Relaxed structures from a DFT study of the etch step (*GeF)(*Si)2SiF + HF(g) → (*GeF)(*Si)SiF2 + *SiH (HF breaking the Si-Si back bond) on Si0.5Ge0.5(100)-(2×1), with one F on each dimer atom

They can include metastable forms, forms that only their symmetry keeps from distorting, and reference structures, such as a clean host or a free molecule. Many lattices were held, and may come from another functional. Learned potentials proposed many of the starting structures, and made any amorphous part.

A slab (9 F, 28 Ge, 17 H and 28 Si atoms), relaxed in r2SCAN+rVV10 with the first 32 atoms held:
82
Lattice="11.0667 0 0 0 11.0667 0 0 0 25" pbc="T T F"
H 3.598 0.842 6.015
H 9.121 0.841 6.005
H 4.704 1.916 6.021
H 10.257 1.954 6.036
H 0.807 3.582 6.037
H 6.372 3.599 6.016
H 1.93 4.685 6.029
H 7.483 4.721 6.046
H 9.133 6.326 6.044
H 3.584 6.371 6
H 4.724 7.489 6.036
H 10.237 7.505 6.044
H 0.831 9.102 6.049
H 6.342 9.119 6.042
H 1.928 10.234 6.016
H 7.467 10.225 6.018
Ge 2.767 0 6.959
Ge 8.3 0 6.959
Si 0 2.767 6.959
Ge 5.533 2.767 6.959
Ge 2.767 5.533 6.959
Si 8.3 5.533 6.959
Si 0 8.3 6.959
Si 5.533 8.3 6.959
Si 1.383 1.383 8.343
Ge 6.917 1.383 8.343
Si 4.15 4.15 8.343
Ge 9.683 4.15 8.343
Si 1.383 6.917 8.343
Si 6.917 6.917 8.343
Ge 4.15 9.683 8.343
Ge 9.683 9.683 8.343
Si 2.725 2.807 9.672
Si 0.049 5.519 9.707
Ge 5.54 5.526 9.731
Ge 2.75 8.28 9.742
Si 8.261 8.297 9.689
Si 5.547 11.052 9.72
Ge 0.001 0.043 9.768
Ge 8.326 2.746 9.79
Ge 4.114 1.39 11.002
Ge 9.661 6.9 11.012
Si 1.364 4.124 11.12
Si 6.938 4.161 11.091
Si 1.397 9.694 11.074
Si 9.714 1.407 11.223
Ge 4.159 6.919 11.213
Ge 6.91 9.666 11.159
Ge 5.535 2.772 12.414
Si 8.284 5.534 12.402
Ge 11.053 8.326 12.409
Si 2.767 11.05 12.376
Ge 8.339 0 12.623
Si 0.031 2.774 12.565
Ge 2.72 5.49 12.597
Si 5.54 8.304 12.62
Si 1.418 1.295 13.805
Si 6.959 6.855 13.847
Si 4.115 9.759 13.832
Ge 9.672 4.225 13.898
Si 9.769 9.657 13.936
Ge 6.848 1.404 13.972
Ge 4.211 4.128 13.976
Ge 1.299 6.946 13.957
Si 5.012 0.421 15.134
Ge 3.27 2.156 15.055
Ge 7.771 3.334 15.148
Si 6.055 5.11 15.143
Ge 8.801 7.787 15.08
Ge 2.262 8.884 15.074
Si 0.502 10.619 15.096
Si 10.536 6.045 15.182
F 0.25 2.911 16.072
F 5.339 0.003 16.637
H 1.054 2.804 16.562
F 5.694 5.538 16.637
F 0.189 11.031 16.606
F 2.667 2.521 16.706
F 10.875 5.715 16.702
F 8.28 8.221 16.694
F 2.736 8.516 16.719
F 8.167 2.951 16.805

A slab (9 F, 28 Ge, 17 H and 28 Si atoms), relaxed in r2SCAN+rVV10 with the first 32 atoms held:
82
Lattice="11.0667 0 0 0 11.0667 0 0 0 25" pbc="T T F"
H 3.598 0.842 6.015
H 9.121 0.841 6.005
H 4.704 1.916 6.021
H 10.257 1.954 6.036
H 0.807 3.582 6.037
H 6.372 3.599 6.016
H 1.93 4.685 6.029
H 7.483 4.721 6.046
H 9.133 6.326 6.044
H 3.584 6.371 6
H 4.724 7.489 6.036
H 10.237 7.505 6.044
H 0.831 9.102 6.049
H 6.342 9.119 6.042
H 1.928 10.234 6.016
H 7.467 10.225 6.018
Ge 2.767 0 6.959
Ge 8.3 0 6.959
Si 0 2.767 6.959
Ge 5.533 2.767 6.959
Ge 2.767 5.533 6.959
Si 8.3 5.533 6.959
Si 0 8.3 6.959
Si 5.533 8.3 6.959
Si 1.383 1.383 8.343
Ge 6.917 1.383 8.343
Si 4.15 4.15 8.343
Ge 9.683 4.15 8.343
Si 1.383 6.917 8.343
Si 6.917 6.917 8.343
Ge 4.15 9.683 8.343
Ge 9.683 9.683 8.343
Si 2.725 2.806 9.672
Si 0.051 5.515 9.706
Ge 5.539 5.526 9.732
Ge 2.751 8.282 9.742
Si 8.258 8.3 9.687
Si 5.542 11.055 9.722
Ge 0 0.042 9.768
Ge 8.327 2.746 9.791
Ge 4.115 1.396 11.01
Ge 9.664 6.902 11.001
Si 1.366 4.123 11.123
Si 6.933 4.157 11.09
Si 1.403 9.702 11.075
Si 9.708 1.399 11.225
Ge 4.158 6.919 11.214
Ge 6.909 9.671 11.159
Ge 5.545 2.766 12.423
Si 8.283 5.539 12.389
Ge 11.055 8.327 12.395
Si 2.765 11.059 12.39
Si 0.033 2.763 12.561
Ge 2.727 5.483 12.6
Si 5.536 8.311 12.619
Ge 8.332 11.065 12.631
Si 1.418 1.298 13.832
Si 6.95 6.849 13.843
Si 4.11 9.761 13.841
Ge 9.656 4.211 13.873
Ge 1.299 6.945 13.944
Si 9.769 9.65 13.921
Ge 6.838 1.385 13.992
Ge 4.205 4.109 13.979
Ge 8.818 7.765 15.04
Ge 3.257 2.166 15.12
Ge 7.758 3.327 15.146
Si 6.045 5.104 15.139
Ge 2.255 8.878 15.078
Si 0.489 10.607 15.099
Si 4.994 0.419 15.156
Si 10.544 6.016 15.16
F 8.164 10.782 16.145
F 5.707 5.558 16.631
H 8.146 9.949 16.594
F 0.156 11.015 16.604
F 2.749 2.552 16.749
F 10.877 5.629 16.669
F 8.304 8.301 16.674
F 2.723 8.496 16.721
F 5.296 11.038 16.656
F 8.231 3.013 16.797

A slab (9 F, 28 Ge, 17 H and 28 Si atoms), relaxed in r2SCAN+rVV10 with the first 32 atoms held:
82
Lattice="11.0667 0 0 0 11.0667 0 0 0 25" pbc="T T F"
H 3.598 0.842 6.015
H 9.121 0.841 6.005
H 4.704 1.916 6.021
H 10.257 1.954 6.036
H 0.807 3.582 6.037
H 6.372 3.599 6.016
H 1.93 4.685 6.029
H 7.483 4.721 6.046
H 9.133 6.326 6.044
H 3.584 6.371 6
H 4.724 7.489 6.036
H 10.237 7.505 6.044
H 0.831 9.102 6.049
H 6.342 9.119 6.042
H 1.928 10.234 6.016
H 7.467 10.225 6.018
Ge 2.767 0 6.959
Ge 8.3 0 6.959
Si 0 2.767 6.959
Ge 5.533 2.767 6.959
Ge 2.767 5.533 6.959
Si 8.3 5.533 6.959
Si 0 8.3 6.959
Si 5.533 8.3 6.959
Si 1.383 1.383 8.343
Ge 6.917 1.383 8.343
Si 4.15 4.15 8.343
Ge 9.683 4.15 8.343
Si 1.383 6.917 8.343
Si 6.917 6.917 8.343
Ge 4.15 9.683 8.343
Ge 9.683 9.683 8.343
Si 2.722 2.806 9.668
Si 0.05 5.518 9.709
Ge 5.538 5.531 9.727
Ge 2.748 8.283 9.747
Si 8.261 8.296 9.687
Si 5.546 11.051 9.721
Ge 0.006 0.038 9.769
Ge 8.328 2.745 9.791
Ge 4.106 1.388 10.997
Ge 9.665 6.904 11.011
Si 1.37 4.126 11.122
Si 6.933 4.163 11.081
Si 1.394 9.694 11.09
Si 9.713 1.396 11.22
Ge 4.159 6.92 11.215
Ge 6.914 9.664 11.16
Ge 5.521 2.78 12.393
Si 8.277 5.539 12.391
Ge 11.038 8.333 12.427
Si 2.77 11.052 12.391
Si 0.041 2.758 12.553
Ge 2.725 5.491 12.603
Si 5.542 8.305 12.625
Ge 8.346 11.054 12.626
Si 1.427 1.298 13.826
Si 4.121 9.76 13.847
Ge 6.826 1.392 13.925
Ge 9.678 4.221 13.862
Si 6.966 6.856 13.855
Ge 4.207 4.114 13.978
Ge 1.302 6.949 13.957
Si 9.762 9.659 13.973
Si 5.012 0.435 15.139
Ge 3.263 2.17 15.115
Ge 7.753 3.324 15.065
Si 6.049 5.11 15.139
Ge 8.802 7.779 15.111
Ge 2.265 8.883 15.087
Si 0.507 10.619 15.114
Si 10.537 6.032 15.166
F 8.505 0.312 16.158
F 5.376 0.028 16.636
H 8.472 1.144 16.608
F 5.717 5.516 16.645
F 0.245 11.054 16.625
F 2.759 2.549 16.747
F 8.226 2.789 16.712
F 10.868 5.601 16.665
F 8.293 8.123 16.747
F 2.737 8.503 16.73

A slab (9 F, 28 Ge, 17 H and 28 Si atoms), relaxed in r2SCAN+rVV10 with the first 32 atoms held:
82
Lattice="11.0667 0 0 0 11.0667 0 0 0 25" pbc="T T F"
H 3.598 0.842 6.015
H 9.121 0.841 6.005
H 4.704 1.916 6.021
H 10.257 1.954 6.036
H 0.807 3.582 6.037
H 6.372 3.599 6.016
H 1.93 4.685 6.029
H 7.483 4.721 6.046
H 9.133 6.326 6.044
H 3.584 6.371 6
H 4.724 7.489 6.036
H 10.237 7.505 6.044
H 0.831 9.102 6.049
H 6.342 9.119 6.042
H 1.928 10.234 6.016
H 7.467 10.225 6.018
Ge 2.767 0 6.959
Ge 8.3 0 6.959
Si 0 2.767 6.959
Ge 5.533 2.767 6.959
Ge 2.767 5.533 6.959
Si 8.3 5.533 6.959
Si 0 8.3 6.959
Si 5.533 8.3 6.959
Si 1.383 1.383 8.343
Ge 6.917 1.383 8.343
Si 4.15 4.15 8.343
Ge 9.683 4.15 8.343
Si 1.383 6.917 8.343
Si 6.917 6.917 8.343
Ge 4.15 9.683 8.343
Ge 9.683 9.683 8.343
Si 2.727 2.806 9.672
Si 0.053 5.514 9.708
Ge 5.535 5.527 9.728
Ge 2.749 8.283 9.746
Si 8.26 8.301 9.683
Si 5.543 11.054 9.724
Ge 0.005 0.038 9.768
Ge 8.329 2.744 9.79
Ge 4.111 1.391 11.012
Ge 9.667 6.91 10.997
Si 1.371 4.119 11.125
Si 6.933 4.16 11.08
Si 1.403 9.703 11.088
Si 9.719 1.401 11.22
Ge 4.156 6.916 11.215
Ge 6.907 9.663 11.159
Si 2.758 0.001 12.407
Ge 5.539 2.777 12.415
Si 8.276 5.55 12.369
Ge 11.058 8.32 12.408
Si 0.044 2.755 12.564
Ge 2.729 5.481 12.605
Si 5.534 8.304 12.621
Ge 8.347 11.055 12.617
Ge 9.67 4.23 13.829
Si 6.957 6.848 13.839
Si 4.113 9.758 13.842
Si 1.414 1.301 13.868
Si 9.768 9.641 13.935
Ge 6.841 1.379 13.962
Ge 4.207 4.104 13.99
Ge 1.303 6.938 13.958
Si 5.002 0.421 15.145
Ge 3.264 2.165 15.139
Ge 7.777 3.336 15.07
Si 6.052 5.103 15.139
Ge 8.799 7.769 15.074
Ge 2.26 8.875 15.082
Si 0.49 10.597 15.116
Si 10.529 6.02 15.156
F 10.862 2.648 16.105
H 10.046 2.717 16.578
F 5.736 5.524 16.644
F 0.142 10.93 16.636
F 5.371 11.06 16.637
F 8.394 2.963 16.713
F 10.837 5.615 16.666
F 8.286 8.187 16.695
F 2.735 8.492 16.722
F 2.848 2.537 16.793

A slab (9 F, 28 Ge, 17 H and 28 Si atoms), relaxed in r2SCAN+rVV10 with the first 32 atoms held:
82
Lattice="11.0667 0 0 0 11.0667 0 0 0 25" pbc="T T F"
H 3.598 0.842 6.015
H 9.121 0.841 6.005
H 4.704 1.916 6.021
H 10.257 1.954 6.036
H 0.807 3.582 6.037
H 6.372 3.599 6.016
H 1.93 4.685 6.029
H 7.483 4.721 6.046
H 9.133 6.326 6.044
H 3.584 6.371 6
H 4.724 7.489 6.036
H 10.237 7.505 6.044
H 0.831 9.102 6.049
H 6.342 9.119 6.042
H 1.928 10.234 6.016
H 7.467 10.225 6.018
Ge 2.767 0 6.959
Ge 8.3 0 6.959
Si 0 2.767 6.959
Ge 5.533 2.767 6.959
Ge 2.767 5.533 6.959
Si 8.3 5.533 6.959
Si 0 8.3 6.959
Si 5.533 8.3 6.959
Si 1.383 1.383 8.343
Ge 6.917 1.383 8.343
Si 4.15 4.15 8.343
Ge 9.683 4.15 8.343
Si 1.383 6.917 8.343
Si 6.917 6.917 8.343
Ge 4.15 9.683 8.343
Ge 9.683 9.683 8.343
Si 2.724 2.8 9.682
Si 0.057 5.495 9.712
Ge 5.537 5.534 9.731
Ge 2.748 8.294 9.746
Si 8.263 8.294 9.679
Si 5.518 11.063 9.713
Ge 0.006 0.045 9.77
Ge 8.343 2.744 9.789
Ge 4.094 1.385 11.036
Ge 9.669 6.889 10.989
Si 6.951 4.166 11.069
Si 1.409 9.721 11.093
Ge 6.872 9.658 11.109
Si 9.723 1.4 11.234
Si 1.362 4.091 11.155
Ge 4.153 6.932 11.211
Ge 5.546 2.794 12.387
Si 8.294 5.536 12.388
Ge 11.054 8.324 12.368
Ge 8.264 0.003 12.542
Si 2.757 11.055 12.461
Si 0.046 2.718 12.642
Ge 2.717 5.504 12.589
Si 5.548 8.313 12.616
Si 6.979 6.863 13.837
Si 9.642 9.6 13.779
Ge 6.845 1.419 13.943
Ge 4.261 4.184 13.927
Ge 9.672 4.229 13.888
Ge 1.282 6.967 13.935
Si 4.155 9.765 13.87
Si 1.491 1.305 13.981
H 10.545 10.518 14.511
Ge 3.367 2.29 15.107
Ge 7.766 3.344 15.129
Si 6.071 5.138 15.134
Ge 8.796 7.793 15.086
Ge 2.388 8.757 15.145
Si 5.037 0.47 15.158
Si 10.535 6.051 15.171
Si 1.259 10.815 15.808
F 5.435 0.042 16.638
F 5.715 5.559 16.628
F 3.06 8.075 16.615
F 2.877 2.862 16.686
F 10.885 5.655 16.672
F 8.279 8.264 16.687
F 11.007 10.755 16.686
F 8.228 2.95 16.768
F 2.376 0.206 16.86

A slab (9 F, 28 Ge, 17 H and 28 Si atoms), relaxed in r2SCAN+rVV10 with the first 32 atoms held:
82
Lattice="11.0667 0 0 0 11.0667 0 0 0 25" pbc="T T F"
H 3.598 0.842 6.015
H 9.121 0.841 6.006
H 4.704 1.916 6.021
H 10.257 1.954 6.036
H 0.807 3.582 6.037
H 6.372 3.599 6.017
H 1.93 4.685 6.029
H 7.483 4.721 6.046
H 9.133 6.326 6.044
H 3.584 6.371 6
H 4.724 7.488 6.036
H 10.237 7.505 6.044
H 0.831 9.102 6.049
H 6.342 9.119 6.042
H 1.928 10.234 6.017
H 7.467 10.225 6.018
Ge 2.767 0 6.959
Ge 8.3 0 6.959
Si 0 2.767 6.959
Ge 5.533 2.767 6.959
Ge 2.767 5.533 6.959
Si 8.3 5.533 6.959
Si 0 8.3 6.959
Si 5.533 8.3 6.959
Si 1.383 1.383 8.343
Ge 6.917 1.383 8.343
Si 4.15 4.15 8.343
Ge 9.683 4.15 8.343
Si 1.383 6.917 8.343
Si 6.917 6.917 8.343
Ge 4.15 9.683 8.343
Ge 9.683 9.683 8.343
Si 2.732 2.801 9.663
Si 0.039 5.543 9.696
Ge 5.536 5.526 9.73
Ge 2.741 8.28 9.747
Si 8.264 8.3 9.698
Si 5.565 11.044 9.73
Ge 11.065 0.036 9.77
Ge 8.329 2.73 9.792
Ge 4.124 1.381 10.997
Ge 9.668 6.92 11.034
Si 6.932 4.145 11.076
Si 1.377 4.159 11.068
Si 1.38 9.687 11.09
Si 9.72 1.394 11.235
Ge 4.156 6.925 11.212
Ge 6.944 9.672 11.2
Ge 5.541 2.756 12.414
Si 8.265 5.531 12.376
Si 2.758 11.052 12.367
Si 0.038 2.835 12.48
Ge 11.065 8.324 12.472
Ge 2.73 5.469 12.584
Si 5.523 8.315 12.624
Ge 8.397 11.053 12.713
Si 1.451 1.41 13.699
Ge 9.649 4.209 13.849
Si 6.901 6.806 13.818
Si 4.082 9.768 13.841
Ge 6.831 1.382 13.989
Ge 4.192 4.083 13.973
Ge 1.307 6.885 13.969
Si 9.775 9.57 14.073
H 0.474 0.539 14.404
Ge 3.231 2.163 15.122
Ge 7.751 3.328 15.125
Si 6.016 5.083 15.134
Ge 8.715 7.678 15.082
Si 4.977 0.423 15.154
Si 10.509 5.989 15.175
Ge 2.378 8.721 15.162
Si 0.298 9.794 15.856
F 5.683 5.52 16.629
F 3.149 8.12 16.618
F 5.318 11.057 16.65
F 0.384 0.077 16.681
F 2.706 2.555 16.741
F 10.855 5.552 16.666
F 8.119 8.098 16.673
F 8.232 2.974 16.769
F 10.905 8.697 16.923
